Relaxed structures from a DFT study of a free-standing (001) film of 4 cation layers cut from polar orthorhombic (Pca21) ZrO2; polar axis c, with 2 H2O taken up on each face and 1 × (H⁺ taken off on the positive face and H⁺ added on the negative face) per 27 Å² cell

They can include metastable forms, forms that only their symmetry keeps from distorting, and reference structures, such as a clean host or a free molecule. Many lattices were held, and may come from another functional. Learned potentials proposed many of the starting structures, and made any amorphous part.

A film (8 H, 20 O and 8 Zr atoms), relaxed in r2SCAN+rVV10:
36
Lattice="5.0622 0 0 0 5.2732 0 0 0 26.3" pbc="T T F"
H 2.667 3.889 7.003
O 2.193 1.405 7.946
O 2.913 4.065 7.915
H 1.469 2.072 7.96
H 4.046 5.23 8.148
O 4.643 0.613 8.592
O 0.416 3.294 8.738
Zr 3.725 2.437 9.188
Zr 1.4 5.029 9.204
O 2.787 3.869 10.433
O 2.355 1.212 10.484
O 4.693 1.944 11.093
O 0.439 4.611 11.137
Zr 3.739 0.157 11.749
Zr 1.371 2.785 11.715
O 2.346 1.398 13.037
O 2.747 4.026 13.013
O 4.702 0.673 13.605
O 0.384 3.299 13.575
Zr 3.741 2.461 14.276
Zr 1.35 5.088 14.264
O 2.304 1.215 15.607
O 2.743 3.843 15.57
O 0.28 4.471 16.042
O 4.73 1.867 16.102
Zr 3.704 0.155 16.819
Zr 1.358 2.811 16.775
O 2.279 4.388 18.025
O 2.74 1.768 18.106
H 1.55 4.951 18.365
H 4.187 2.601 18.456
O 4.97 0.182 18.57
O 0.04 2.942 18.638
H 4.997 3.926 18.846
H 2.376 1.598 18.98
H 4.73 0.76 19.297

A film (8 H, 20 O and 8 Zr atoms), relaxed in r2SCAN+rVV10:
36
Lattice="5.0622 0 0 0 5.2732 0 0 0 25.9" pbc="T T F"
H 2.685 3.91 6.981
O 2.208 1.418 7.922
H 1.484 2.084 7.938
O 2.927 4.079 7.895
H 4.061 5.244 8.133
O 4.657 0.627 8.578
O 0.431 3.307 8.728
Zr 3.736 2.452 9.168
Zr 1.416 5.043 9.186
O 2.801 3.885 10.411
O 2.368 1.227 10.458
O 4.703 1.959 11.081
O 0.457 4.628 11.13
Zr 3.75 0.17 11.73
Zr 1.383 2.796 11.696
O 2.357 1.402 12.999
O 2.766 4.026 12.984
O 4.703 0.679 13.606
O 0.404 3.303 13.577
Zr 1.369 5.096 14.236
Zr 3.744 2.469 14.257
O 2.33 1.238 15.542
O 2.772 3.887 15.535
O 4.726 1.9 16.131
O 0.364 4.539 16.067
Zr 3.708 0.159 16.747
Zr 1.379 2.817 16.789
O 2.782 3.991 18.043
O 2.375 1.346 18.06
H 4.479 2.925 18.529
O 0.358 3.132 18.612
O 4.859 0.309 18.699
H 0.61 0.848 18.667
H 0.11 4.599 18.785
H 2.683 1.644 18.919
H 2.475 4.287 18.903

A film (8 H, 20 O and 8 Zr atoms), relaxed in r2SCAN+rVV10:
36
Lattice="5.0622 0 0 0 5.2732 0 0 0 25.9" pbc="T T F"
H 2.649 3.914 6.983
O 2.171 1.421 7.924
H 1.446 2.087 7.941
O 2.89 4.082 7.898
H 4.023 5.247 8.138
O 4.62 0.63 8.583
O 0.394 3.309 8.73
Zr 3.698 2.455 9.172
Zr 1.379 5.045 9.189
O 2.764 3.888 10.413
O 2.331 1.231 10.46
O 4.664 1.964 11.09
O 0.42 4.629 11.13
Zr 3.713 0.171 11.732
Zr 1.347 2.799 11.701
O 2.318 1.401 13
O 2.728 4.03 12.986
O 4.669 0.674 13.61
O 0.372 3.311 13.587
Zr 1.337 5.098 14.247
Zr 3.71 2.471 14.254
O 2.308 1.244 15.534
O 2.75 3.892 15.539
O 4.713 1.905 16.099
O 0.356 4.548 16.125
Zr 3.682 0.175 16.741
Zr 1.359 2.803 16.801
O 2.382 1.353 18.027
O 2.831 3.972 18.054
H 4.462 3.217 18.508
O 0.343 3.003 18.642
O 4.757 0.478 18.748
H 0.116 1.391 18.836
H 2.653 1.619 18.908
H 2.544 4.281 18.917
H 0.342 5.04 18.892
